Relaxed point defects in Bi2Sn2O7 (Cc)

Each is one defect in a periodic cell, named by the atoms that it adds and removes. Nearby atoms may have rearranged, and its site needn't be the most stable one. Unless it was free, the lattice is the bulk crystal's, which may come from another functional.

One interstitial Sn atom (Bi24O84Sn25, charge +3, atomic moments summing to 0.9 μB), loosely relaxed in r2SCAN:
133
Lattice="6.6002 11.3448 -0.0012 6.6002 -11.3448 -0.0012 -4.5139 0 -12.3813" pbc="T T T"
Sn 5.377 5.657 -12.373
Sn -1.202 1.906 -12.262
O 3.374 -1.555 -12.09
O 3.355 6.014 -12.029
O 3.376 9.143 -11.989
O 3.351 -9.143 -11.883
O 3.383 -6.078 -11.852
O 3.393 1.51 -11.85
O -0.632 -3.806 -11.845
O 5.953 0.026 -11.844
O -0.608 3.839 -11.832
O 1.66 -7.56 -10.386
O 5.67 -5.205 -10.436
O 5.641 -2.15 -10.354
O -0.901 -1.673 -10.399
O 1.749 0.041 -10.411
O 5.646 2.237 -10.368
O 1.675 7.743 -10.39
O -0.852 1.475 -10.285
O 5.591 5.317 -10.35
O 2.139 -3.775 -10.105
O 8.67 -0.016 -10.104
O 2.119 3.858 -10.079
Bi -0.191 -3.712 -9.583
Bi 6.323 0.019 -9.621
Bi -0.034 4.277 -9.636
Bi 2.966 -5.776 -9.486
Bi 3.017 1.704 -9.528
Bi 2.833 -9.431 -9.37
Sn 0.006 -0.188 -9.392
Sn 6.511 -3.701 -9.296
Sn 6.469 3.793 -9.284
Bi 2.945 9.299 -9.274
Bi 3.25 -2.068 -8.99
Bi 3.384 5.502 -9.013
O 4.289 0.038 -8.617
O 4.349 7.585 -8.553
O 4.254 -7.471 -8.51
O 0.933 -6.088 -8.256
O 0.906 -1.651 -8.285
O 7.48 2.272 -8.286
O 0.787 6.037 -8.292
O 4.779 -3.643 -8.195
O 7.521 -2.274 -8.223
O -1.661 0.086 -8.166
O 4.771 3.917 -8.182
O 0.893 1.339 -8.134
Sn -1.068 2.123 -7.873
O 2.99 -2.357 -6.759
O 9.659 1.409 -6.828
O 2.985 5.208 -6.775
O 9.653 -1.638 -6.703
O 0.436 3.643 -6.675
O 3.027 -5.285 -6.56
O 0.283 -3.809 -6.619
O 6.97 -0.006 -6.586
O 3.175 2.156 -6.58
Sn 1.014 5.593 -6.264
Sn 1.049 -1.925 -6.234
Sn 7.66 -1.92 -6.196
Bi 4.674 0.276 -6.223
Sn 7.748 1.87 -6.244
Sn 7.608 5.662 -6.221
Bi 4.616 7.704 -6.211
Sn 4.306 11.235 -6.161
Bi 4.172 -7.121 -6.061
Sn 4.394 -3.732 -6.149
Sn 1.252 1.836 -6.068
Sn 4.371 3.778 -6.142
O -0.865 1.425 -5.898
O 5.747 2.244 -5.888
O 5.62 -5.377 -5.847
O -0.957 -1.643 -5.816
O 8.198 -3.847 -5.68
O 8.377 3.793 -5.73
O 5.652 5.307 -5.667
O 5.681 -2.23 -5.646
O 1.722 -0.08 -5.609
O 7.995 -6.062 -4.249
O 1.401 -2.242 -4.219
O 7.83 -1.507 -4.167
O 10.558 -0.127 -4.166
O 8.069 1.58 -4.229
O 7.787 6.078 -4.18
O 3.968 -3.894 -4.145
O 1.24 2.226 -4.078
O 3.965 3.643 -4.14
O 4.453 0.109 -3.937
O 4.459 7.642 -3.893
O 4.39 -7.444 -3.808
Bi 8.71 -4.103 -3.386
Bi 2.161 -0.317 -3.328
Bi 5.741 -1.741 -3.219
Bi 8.746 3.445 -3.161
Bi 5.755 5.839 -3.178
Sn 2.181 -3.788 -3.113
Sn 8.783 -0.006 -3.12
Sn 2.209 3.769 -3.095
Bi 5.731 -9.287 -2.967
Bi 5.194 -5.534 -2.879
Bi 5.202 9.569 -2.945
Bi 5.181 2 -2.839
O 6.702 -3.699 -2.376
O 0.095 0.066 -2.342
O 6.659 3.832 -2.323
O 7.022 -7.673 -2.055
O 2.97 -2.196 -2.063
O 6.984 -0.042 -2.107
O 2.907 5.395 -2.063
O 6.99 7.476 -2.073
O 3.164 -5.219 -1.998
O 9.786 -1.424 -2.018
O 9.528 1.588 -2.028
O 3.17 2.374 -1.912
O 5.243 -9.062 -0.608
O 5.228 -6.106 -0.569
O 5.225 1.468 -0.554
O 5.253 9.082 -0.584
O 5.31 -1.577 -0.489
O 5.283 6.015 -0.471
O 9.146 -3.75 -0.393
O 9.115 3.797 -0.441
O 2.594 0.009 -0.331
Sn 6.586 -7.572 -0.057
Sn 9.861 -5.641 -0.09
Bi 6.847 -3.509 -0.08
Sn 3.32 -1.917 -0.071
Bi 0.358 -0.06 -0.052
Sn 6.589 0.012 -0.081
Bi 6.789 4.067 -0.052
Sn 9.906 -1.879 -0.014
Sn 9.885 1.923 -0.028
Sn 6.575 7.59 -0.041

O in place of one Bi atom (Bi23O85Sn24, charge +1), loosely relaxed in r2SCAN:
132
Lattice="6.6002 11.3448 -0.0012 6.6002 -11.3448 -0.0012 -4.5139 0 -12.3813" pbc="T T T"
Sn 5.365 5.724 -12.352
Bi 2.459 -3.858 -12.313
Sn 5.364 -1.879 -12.339
Sn -1.162 1.92 -12.342
O 3.405 -9.087 -12.001
O 3.407 -5.944 -11.998
O 3.346 -1.567 -12.006
O 3.367 1.606 -11.962
O 3.345 5.976 -12.005
O 3.367 9.134 -11.986
O -0.63 -3.745 -11.794
O 5.955 0.005 -11.81
O -0.598 3.819 -11.839
O 5.805 -5.328 -10.475
O 1.709 -7.351 -10.372
O -0.857 -1.548 -10.412
O 1.655 0.156 -10.429
O 1.685 7.719 -10.411
O 5.549 -2.274 -10.328
O 8.824 0.092 -10.301
O -1.031 1.563 -10.309
O 5.634 2.205 -10.347
O 5.564 5.295 -10.346
O 2.247 -3.879 -10.018
O 2.216 3.76 -10.037
Bi 6.479 0.301 -9.554
Bi -0.078 4.093 -9.568
Bi -0.145 -3.485 -9.535
Sn 6.536 -3.784 -9.326
Sn -0.067 0.009 -9.316
Sn 6.546 3.781 -9.34
Bi 2.935 9.291 -9.273
Bi 2.964 1.731 -9.224
Bi 3.501 -9.603 -9.104
Bi 3.468 -2.095 -9.113
Bi 3.464 5.473 -9.089
Bi 2.935 -5.799 -9.031
O 4.5 -0.035 -8.453
O 4.4 7.665 -8.513
O 4.516 -7.651 -8.284
O 4.751 -3.752 -8.272
O 0.766 -1.583 -8.291
O -1.877 0.051 -8.293
O 7.393 2.19 -8.317
O 0.794 5.959 -8.325
O 0.916 -6.147 -8.17
O 7.553 -2.376 -8.211
O 0.976 1.418 -8.233
O 4.813 3.91 -8.221
O 3.035 -2.317 -6.829
O 9.638 -1.563 -6.773
O 9.634 1.502 -6.775
O 3.059 2.256 -6.825
O 3.001 5.22 -6.814
O 2.941 -5.244 -6.739
O 0.282 -3.803 -6.623
O 6.974 -0.023 -6.603
O 0.371 3.737 -6.584
Sn 1.086 -1.931 -6.284
Bi 4.752 -0.018 -6.254
Sn 7.659 1.905 -6.294
Sn 1.06 5.667 -6.297
Bi 4.816 -7.716 -6.176
Sn 4.373 -3.831 -6.196
Sn 7.681 -1.928 -6.178
Sn 1.133 1.859 -6.217
Sn 4.363 3.756 -6.185
Bi 4.664 7.706 -6.213
Sn 4.337 11.31 -6.221
Sn 7.611 5.641 -6.144
O -0.909 1.519 -6.047
O 5.656 -5.415 -5.929
O 5.642 -2.218 -5.907
O 5.653 2.165 -5.856
O -0.932 -1.584 -5.85
O 8.287 -3.829 -5.663
O 1.695 -0.043 -5.683
O 5.603 5.363 -5.733
O 8.207 3.752 -5.611
O 7.994 -6.019 -4.273
O 1.493 -2.213 -4.278
O 10.416 -0.276 -4.251
O 7.984 1.52 -4.258
O 4.019 -3.894 -4.184
O 1.53 2.166 -4.224
O 3.977 3.641 -4.168
O 7.816 6.1 -4.151
O 7.82 -1.638 -4.15
O 4.155 0.017 -3.712
O 4.487 7.783 -3.738
O 4.812 -8.541 -3.605
Bi 2.012 -0.083 -3.494
Bi 8.628 -4.046 -3.383
Bi 8.734 3.341 -3.312
Sn 2.247 -3.763 -3.149
Sn 8.673 -0.074 -3.143
Sn 2.173 3.794 -3.124
O 6.009 -10.321 -3.044
Bi 5.144 2.008 -2.951
Bi 5.754 5.916 -2.998
Bi 5.09 9.666 -2.912
Bi 5.285 -5.691 -2.805
Bi 5.384 -1.803 -2.824
O 5.546 -9.162 -2.701
O 6.522 -3.983 -2.357
O 6.822 3.734 -2.41
O 3.128 -2.221 -2.077
O 6.897 -0.104 -2.102
O 3.042 5.409 -2.141
O 7.065 7.513 -2.074
O 7.07 -7.384 -2.01
O 3.216 -5.183 -1.986
O 9.734 -1.428 -1.989
O 9.389 1.527 -2.018
O 3.179 2.393 -1.97
O 5.236 -6.046 -0.557
O 5.208 -1.462 -0.59
O 5.27 1.541 -0.585
O 5.3 6.066 -0.64
O 5.18 9.015 -0.609
O 9.153 -3.764 -0.4
O 9.2 3.8 -0.412
O 2.563 0.055 -0.336
O 5.311 -9.116 -0.18
Sn 9.896 1.879 -0.051
Sn 3.332 5.677 -0.127
Sn 6.608 -7.517 -0.007
Sn 3.242 -1.874 -0.046
Sn 6.602 0.025 -0.049
Bi 0.287 0.303 -0.027
Bi 6.974 3.797 -0.021
Sn 6.599 7.598 -0.047

O in place of one Bi atom (Bi23O85Sn24, charge +3), loosely relaxed in r2SCAN:
132
Lattice="6.6002 11.3448 -0.0012 6.6002 -11.3448 -0.0012 -4.5139 0 -12.3813" pbc="T T T"
Sn -1.22 -5.619 -12.368
Bi 2.401 -3.939 -12.362
Sn -1.009 1.989 -12.361
Sn 5.307 -1.882 -12.272
O -3.347 0.648 -12.251
O 3.388 -6.024 -12.065
O 3.387 1.617 -12.077
O -3.126 2.096 -11.996
O 3.352 5.977 -12.035
O -0.552 -3.746 -11.855
O 3.296 -1.583 -11.935
O 5.884 0.039 -11.788
O -0.598 3.855 -11.8
O 3.429 8.977 -11.844
O 5.733 2.281 -10.498
O 1.612 7.703 -10.452
O 1.707 -7.483 -10.41
O 5.742 -5.32 -10.436
O -0.881 -1.527 -10.439
O 1.662 0.231 -10.409
O -1.022 1.512 -10.373
O 5.561 5.313 -10.356
O 5.606 -2.197 -10.281
O 2.269 -3.822 -9.954
O 8.403 -0.091 -9.869
O 2.23 3.726 -9.941
Bi 6.447 0.414 -9.709
Bi -0.153 -3.473 -9.533
Bi -0.14 4.097 -9.5
Bi 2.867 9.272 -9.497
Sn 6.536 3.808 -9.357
Sn 6.512 -3.782 -9.293
Sn -0.064 0.01 -9.333
Bi 3.481 -9.669 -9.133
Bi 3.417 -2.099 -9.147
Bi 2.884 1.803 -9.101
Bi 3.437 5.472 -9.063
Bi 2.965 -5.793 -9.032
O 4.809 0.012 -8.56
O 4.412 -7.716 -8.474
O 4.388 7.712 -8.507
O 0.817 -1.596 -8.363
O 7.262 2.113 -8.352
O 4.719 -3.758 -8.276
O 4.78 3.867 -8.253
O 0.73 5.944 -8.289
O 0.932 -6.181 -8.197
O 7.601 -2.447 -8.185
O -1.813 0.122 -8.239
O 0.901 1.43 -8.175
O 2.937 -5.259 -6.766
O 3.036 -2.302 -6.848
O 9.597 1.458 -6.83
O 2.974 2.284 -6.775
O 2.972 5.206 -6.819
O 0.276 -3.803 -6.667
O 9.683 -1.598 -6.598
O 0.29 3.733 -6.584
O 6.975 -0.054 -6.526
Sn 1.085 -1.922 -6.334
Sn 7.643 1.879 -6.305
Sn 1.027 5.64 -6.265
Bi 4.596 7.866 -6.265
Bi 4.695 -7.638 -6.161
Sn 4.343 -3.814 -6.212
Sn 7.688 -1.958 -6.183
Bi 4.781 -0.053 -6.192
Sn 4.349 3.747 -6.205
Sn 7.58 5.649 -6.176
Sn 4.348 11.326 -6.192
Sn 1.047 1.854 -6.141
O -0.914 -1.562 -5.976
O 5.614 -5.399 -5.838
O 5.637 -2.233 -5.837
O -1.002 1.564 -5.754
O 5.637 2.143 -5.841
O 1.628 -0.045 -5.659
O 8.244 3.748 -5.681
O 5.627 5.27 -5.698
O 8.223 -3.852 -5.626
O 1.497 -2.263 -4.331
O 8.034 1.548 -4.278
O 7.952 -6.041 -4.225
O 3.94 -3.937 -4.204
O 3.917 3.591 -4.206
O 7.81 -1.573 -4.132
O 10.585 -0.272 -4.134
O 1.22 2.24 -4.123
O 7.802 6.046 -4.148
O 4.429 -0.005 -3.886
O 4.523 -7.624 -3.767
O 4.64 7.934 -3.767
Bi 8.65 -4.095 -3.354
Bi 2.05 -0.338 -3.409
Bi 8.73 3.489 -3.39
Sn 8.753 -0.018 -3.171
Sn 2.181 -3.773 -3.141
Sn 2.179 3.767 -3.115
Bi 5.744 5.857 -3.051
Bi 5.164 -5.526 -3.005
Bi 5.183 2.057 -3.032
Bi 5.688 -9.299 -2.862
Bi 5.674 -1.684 -2.895
Bi 5.061 9.619 -2.702
O -0.053 -0.355 -2.583
O 6.674 3.86 -2.351
O 6.742 -3.83 -2.299
O 9.622 1.568 -2.157
O 2.926 -2.152 -2.072
O 7.016 -0.108 -2.059
O 2.983 5.387 -2.11
O 6.986 7.564 -2.112
O 7.044 -7.706 -2.006
O 3.176 -5.176 -2.013
O 3.246 2.405 -1.978
O 9.707 -1.368 -1.905
O 5.189 -8.953 -0.635
O 5.257 -5.978 -0.566
O 5.106 -1.299 -0.64
O 5.35 1.573 -0.615
O 5.286 6.053 -0.646
O 5.127 8.965 -0.631
O 9.167 3.832 -0.469
O 2.431 0.194 -0.447
O 9.133 -3.769 -0.344
Sn 9.867 1.916 -0.153
Sn 3.226 -1.92 -0.054
Sn 3.331 5.693 -0.101
Sn 6.602 7.559 -0.073
Sn 6.508 -7.512 -0.03
Sn 6.609 0.034 -0.01
Bi 6.959 3.822 -0.048

O in place of one Bi atom (Bi23O85Sn24, charge -1), loosely relaxed in r2SCAN:
132
Lattice="6.6002 11.3448 -0.0012 6.6002 -11.3448 -0.0012 -4.5139 0 -12.3813" pbc="T T T"
Sn 2.071 -7.522 -12.355
Sn -1.191 -5.657 -12.362
Sn 5.33 -1.876 -12.352
O -3.46 0.022 -12.367
Sn 2.064 0.011 -12.377
Sn -1.188 2.014 -12.349
O 3.35 5.942 -12.053
O 3.375 -5.923 -12.037
O 3.337 1.602 -12.003
O 3.32 -1.566 -11.904
O -0.471 -3.802 -11.822
O 5.834 0.023 -11.793
O -0.478 3.857 -11.849
O 3.56 8.739 -11.771
O 3.576 -8.747 -11.696
O -3.696 -0.026 -10.94
O 1.655 -7.394 -10.352
O 5.736 -5.31 -10.419
O -0.869 -1.569 -10.414
O 1.618 0.179 -10.381
O 5.726 2.23 -10.416
O 1.629 7.664 -10.421
O 5.531 -2.284 -10.337
O -1.015 1.544 -10.338
O 5.509 5.265 -10.336
O 2.252 -3.807 -9.998
O 2.274 3.749 -9.96
Bi 6.511 0.303 -9.65
Bi 3.016 9.255 -9.626
Bi 3.497 -9.539 -9.531
Bi -0.126 -3.496 -9.486
Bi -0.133 4.115 -9.511
Sn 6.521 -3.758 -9.279
Sn -0.115 -0.002 -9.276
Sn 6.515 3.782 -9.301
Bi 3.476 -2.065 -9.218
Bi 2.91 1.745 -9.186
Bi 2.925 -5.766 -9.054
Bi 3.443 5.462 -9.071
O 4.356 7.753 -8.693
O 4.424 -7.663 -8.639
O 4.684 0.024 -8.626
O 4.722 -3.724 -8.259
O 0.746 -1.601 -8.303
O -1.885 0.112 -8.261
O 7.291 2.192 -8.258
O 0.697 5.971 -8.254
O 0.876 -6.116 -8.178
O 7.51 -2.355 -8.195
O 0.918 1.42 -8.184
O 4.776 3.896 -8.196
O 2.926 -5.227 -6.764
O 3.007 -2.277 -6.8
O 3.003 2.251 -6.758
O 2.95 5.195 -6.783
O 0.251 -3.795 -6.624
O 9.647 -1.587 -6.553
O 9.641 1.584 -6.615
O 0.276 3.753 -6.592
O 6.98 -0.018 -6.534
Sn 1.054 -1.922 -6.286
Sn 7.658 1.919 -6.256
Bi 4.59 -7.812 -6.201
Sn 7.598 -5.695 -6.238
Sn 4.321 -3.78 -6.211
Sn 7.655 -1.948 -6.195
Bi 4.768 0.02 -6.203
Sn 10.905 0.011 -6.213
Sn 1.059 1.885 -6.168
Sn 4.328 3.746 -6.164
Sn 7.583 5.674 -6.162
Bi 4.506 7.888 -6.215
O -0.96 -1.558 -5.901
O 5.621 -2.211 -5.794
O -0.973 1.568 -5.834
O 5.638 2.172 -5.817
O 5.631 -5.297 -5.728
O 8.258 -3.836 -5.634
O 1.574 -0.031 -5.647
O 8.238 3.793 -5.63
O 5.635 5.247 -5.635
O 1.394 -2.228 -4.255
O 7.967 -6.041 -4.212
O 3.888 -3.912 -4.197
O 10.549 -0.115 -4.182
O 7.95 1.575 -4.196
O 3.918 3.601 -4.16
O 7.783 -1.531 -4.137
O 1.239 2.228 -4.148
O 7.78 6.092 -4.145
O 4.439 7.605 -3.967
O 4.422 -7.561 -3.931
O 4.578 0.04 -3.912
Bi 1.993 -0.231 -3.399
Bi 8.719 -4.099 -3.324
Bi 8.729 3.489 -3.328
Sn 8.791 -0.006 -3.155
Bi 5.69 5.83 -3.163
Bi 5.15 -5.512 -3.139
Sn 2.151 -3.755 -3.095
Sn 2.157 3.747 -3.109
Bi 5.731 -1.69 -2.965
Bi 5.193 2.003 -2.936
Bi 5.65 -9.344 -2.772
Bi 5.224 9.576 -2.793
O 0.023 -0.013 -2.55
O 6.677 -3.842 -2.34
O 6.684 3.813 -2.314
O 9.604 1.587 -2.089
O 2.972 5.349 -2.087
O 6.956 7.531 -2.092
O 7.055 -7.74 -1.98
O 3.177 -5.184 -2.003
O 2.901 -2.177 -2.029
O 9.751 -1.387 -1.969
O 7.026 -0.093 -2.039
O 3.138 2.308 -1.985
O 5.205 -8.973 -0.553
O 5.194 -1.425 -0.615
O 5.191 1.452 -0.584
O 5.271 6.024 -0.599
O 5.169 8.98 -0.555
O 5.284 -6.015 -0.524
O 9.138 -3.761 -0.438
O 9.165 3.805 -0.432
O 2.489 0.023 -0.242
Sn 3.307 -1.982 -0.051
Sn 9.855 1.897 -0.065
Sn 3.318 5.698 -0.079
Sn 6.554 7.528 -0.062
Bi 6.866 -3.928 -0.03
Bi 6.91 3.884 -0.045

O in place of one Bi atom (Bi23O85Sn24, charge -3), loosely relaxed in r2SCAN:
132
Lattice="6.6002 11.3448 -0.0012 6.6002 -11.3448 -0.0012 -4.5139 0 -12.3813" pbc="T T T"
Bi 2.475 -3.817 -12.355
Sn 5.408 -1.886 -12.361
Sn -1.176 1.879 -12.36
Sn 5.358 5.721 -12.349
O 3.408 -9.11 -12.028
O 3.404 -5.955 -11.968
O 3.381 -1.579 -12.003
O 3.399 1.581 -11.99
O 3.347 5.97 -11.956
O 3.4 9.087 -11.933
O -0.615 -3.752 -11.789
O 5.999 -0.006 -11.821
O -0.617 3.788 -11.844
O 5.779 -5.352 -10.453
O 1.7 -7.411 -10.383
O -0.845 -1.549 -10.414
O 1.686 0.121 -10.408
O 5.685 2.201 -10.393
O 1.656 7.717 -10.409
O 5.549 -2.291 -10.342
O -1.009 1.522 -10.336
O 5.563 5.283 -10.339
O 2.227 -3.842 -9.969
O 8.793 -0.001 -9.988
O 2.24 3.719 -9.999
Bi -0.126 4.049 -9.558
Bi -0.138 -3.496 -9.532
Bi 6.476 0.27 -9.523
Sn 6.528 -3.797 -9.324
Sn -0.051 -0.001 -9.315
Sn 6.54 3.763 -9.342
Bi 2.927 9.316 -9.26
Bi 3.451 -9.664 -9.11
Bi 2.935 -5.814 -9.098
Bi 3.446 -2.093 -9.109
Bi 2.97 1.747 -9.135
Bi 3.46 5.475 -9.126
O 4.497 -7.57 -8.464
O 4.448 7.56 -8.518
O 4.465 -0.044 -8.443
O 4.756 -3.732 -8.26
O 0.763 -1.587 -8.269
O -1.852 0.043 -8.284
O 7.352 2.167 -8.302
O 0.806 5.956 -8.33
O 0.92 -6.179 -8.178
O 7.53 -2.375 -8.213
O 0.958 1.413 -8.211
O 4.789 3.857 -8.239
O 2.951 -5.254 -6.783
O 3.019 -2.317 -6.808
O 9.61 -1.528 -6.795
O 9.595 1.452 -6.817
O 3.007 2.273 -6.812
O 3.025 5.236 -6.813
O 0.312 -3.824 -6.615
O 6.931 -0.044 -6.607
O 0.383 3.742 -6.576
Sn 7.635 1.868 -6.279
Sn 1.077 5.662 -6.302
Bi 4.766 -7.639 -6.181
Sn 4.357 -3.837 -6.189
Sn 1.065 -1.933 -6.248
Sn 7.683 -1.935 -6.182
Bi 4.718 -0.075 -6.163
Sn 1.075 1.848 -6.169
Sn 4.354 3.738 -6.192
Bi 4.691 7.584 -6.193
Sn 4.346 11.299 -6.215
Sn 7.644 5.622 -6.147
O 5.684 -5.382 -5.976
O -0.938 1.503 -5.983
O 5.65 -2.231 -5.893
O -0.955 -1.62 -5.851
O 5.625 2.142 -5.846
O 5.616 5.341 -5.8
O 8.294 -3.829 -5.68
O 1.641 -0.052 -5.675
O 8.147 3.718 -5.631
O 3.799 -6.582 -4.288
O 8.028 -6.018 -4.277
O 7.987 1.471 -4.272
O 3.994 -3.741 -4.208
O 1.386 -2.21 -4.221
O 7.829 -1.618 -4.159
O 10.468 -0.239 -4.243
O 1.477 2.155 -4.198
O 3.96 3.644 -4.186
O 7.798 6.117 -4.165
O 4.55 -7.805 -3.766
O 4.491 0.003 -3.785
O 4.487 7.576 -3.843
Bi 8.729 -4.057 -3.374
Bi 1.979 -0.081 -3.397
Bi 8.756 3.37 -3.302
Sn 2.255 -3.766 -3.143
Sn 8.732 -0.08 -3.136
Sn 2.149 3.756 -3.123
Bi 5.191 2.01 -2.964
Bi 5.198 9.677 -2.971
Bi 5.483 -1.805 -2.853
Bi 5.74 5.873 -2.948
Bi 5.36 -5.758 -2.773
O 0.068 -0.038 -2.305
O 6.737 3.753 -2.283
O 6.713 -3.884 -2.244
O 3.11 -2.21 -2.071
O 6.963 -0.137 -2.068
O 3.073 5.365 -2.125
O 7.089 -7.355 -1.994
O 9.773 -1.445 -1.995
O 9.442 1.498 -2.024
O 3.189 2.345 -1.992
O 7.081 7.472 -2.041
O 3.237 -5.149 -1.949
O 5.23 -1.47 -0.565
O 5.282 1.515 -0.566
O 5.274 6.088 -0.606
O 5.238 9.045 -0.589
O 5.221 -6.093 -0.498
O 9.184 -3.776 -0.398
O 2.549 0.031 -0.392
O 9.207 3.786 -0.393
O 5.343 -9.147 -0.315
Sn 3.25 -1.878 -0.055
Bi 0.196 0.269 -0.123
Sn 9.946 1.865 -0.088
Sn 3.319 5.654 -0.108
Sn 6.618 -7.553 -0.028
Sn 6.621 0.006 -0.03
Bi 6.982 3.719 -0.008
Sn 6.609 7.59 -0.028

O in place of one Bi atom (Bi23O85Sn24, charge -5), loosely relaxed in r2SCAN:
132
Lattice="6.6002 11.3448 -0.0012 6.6002 -11.3448 -0.0012 -4.5139 0 -12.3813" pbc="T T T"
O 3.419 -6.003 -12.082
O 3.393 -9.124 -11.965
O 3.407 1.548 -11.997
O 3.429 -1.506 -11.886
O 6.037 -0.007 -11.85
O -0.621 3.807 -11.866
O -0.278 -3.775 -11.753
O 3.278 5.808 -11.81
O 3.279 9.372 -11.745
O 5.772 -5.34 -10.458
O 5.796 2.23 -10.473
O 1.708 7.698 -10.453
O 1.741 -7.451 -10.371
O 5.595 -2.313 -10.376
O -0.876 -1.602 -10.429
O 1.653 0.13 -10.421
O -1.022 1.507 -10.381
O 5.538 5.291 -10.388
O 2.244 -3.842 -9.977
O 8.825 0.022 -9.963
O 2.223 3.692 -9.949
Bi -0.141 4.046 -9.563
Bi -0.06 -3.502 -9.487
Bi 6.5 0.311 -9.54
Sn -0.089 -0.02 -9.357
Sn 6.552 3.8 -9.364
Sn 6.572 -3.801 -9.337
Bi 3.508 -2.093 -9.276
Bi 2.959 9.299 -9.29
Bi 2.918 1.72 -9.168
Bi 3.486 5.478 -9.23
Bi 3.446 -9.612 -9.099
Bi 2.968 -5.789 -9.113
O 4.492 -7.545 -8.501
O 4.493 -0.015 -8.527
O 4.452 7.562 -8.541
O 4.791 -3.699 -8.271
O 0.735 -1.583 -8.285
O -1.832 0.084 -8.263
O 7.371 2.212 -8.299
O 4.79 3.853 -8.283
O 0.779 5.945 -8.324
O 0.925 -6.104 -8.227
O 7.55 -2.381 -8.215
O 0.906 1.407 -8.223
O 3.013 -2.312 -6.851
O 2.998 -5.267 -6.773
O 9.59 1.419 -6.827
O 2.979 2.274 -6.806
O 3.02 5.255 -6.829
O 9.647 -1.568 -6.734
O 6.945 -0.031 -6.659
O 0.333 -3.814 -6.567
O 0.327 3.753 -6.591
Sn 1.089 -1.916 -6.26
Sn 1.076 5.647 -6.288
Sn 4.346 -3.776 -6.2
Sn 7.694 -1.91 -6.18
Bi 4.736 0.037 -6.217
Sn 1.039 1.852 -6.198
Sn 7.672 1.9 -6.244
Sn 4.341 3.765 -6.234
Sn 7.652 5.627 -6.177
Bi 4.668 7.621 -6.205
Sn 4.351 11.308 -6.206
Bi 4.717 -7.452 -6.119
O 5.647 -5.361 -5.978
O 5.634 2.173 -5.962
O -0.94 -1.617 -5.88
O 5.664 -2.214 -5.809
O -0.961 1.535 -5.843
O 5.643 5.335 -5.837
O 8.208 -3.829 -5.667
O 1.66 -0.035 -5.701
O 8.311 3.762 -5.729
O 8.097 -6.058 -4.289
O 7.838 1.476 -4.265
O 3.922 -3.607 -4.215
O 1.394 -2.221 -4.212
O 7.899 -1.594 -4.166
O 10.533 -0.127 -4.229
O 1.25 2.241 -4.198
O 3.992 3.634 -4.246
O 7.991 5.978 -4.185
O 4.538 -7.608 -3.884
O 4.573 0.019 -3.899
O 4.383 7.573 -3.874
Bi 8.568 -4.049 -3.366
Bi 2.134 -0.231 -3.387
Sn 8.765 0.023 -3.175
Sn 2.26 3.72 -3.165
Bi 8.927 3.96 -3.226
Bi 5.399 -2.061 -3.109
Sn 2.22 -3.809 -3.009
Bi 5.664 -9.203 -2.939
Bi 5.497 1.815 -2.893
Bi 5.505 5.76 -2.923
Bi 5.217 9.505 -2.905
O 6.6 -3.872 -2.332
O 3.212 -2.015 -2.262
O 0.196 -0.152 -2.264
O 6.803 7.516 -2.274
O 3.036 -5.557 -2.165
O 6.765 3.861 -2.236
O 7.018 0.066 -2.065
O 9.707 1.55 -2.118
O 3.124 5.31 -2.123
O 7.133 -7.747 -2.029
O 9.767 -1.409 -2.011
O 3.243 2.282 -2.049
O 2.205 -3.698 -0.781
O 5.248 -8.982 -0.617
O 5.253 -1.535 -0.618
O 5.272 1.462 -0.563
O 5.304 6.086 -0.642
O 5.278 9.034 -0.604
O 9.202 -3.781 -0.483
O 2.579 -0.014 -0.404
O 9.193 3.782 -0.424
O 5.312 -5.975 -0.319
Sn 3.265 -5.545 -0.088
Bi 6.645 -4.087 -0.138
Sn 3.274 -1.992 -0.105
Sn 6.614 -0.066 -0.051
Sn 9.905 1.849 -0.119
Sn 3.331 5.706 -0.109
Sn 6.765 7.581 -0.11
Sn 6.614 -7.547 -0.032
Sn 9.89 -1.91 -0.019
Bi 0.356 0.041 -0.002
Sn 3.314 1.902 -0.032
Bi 6.972 3.724 -0.007
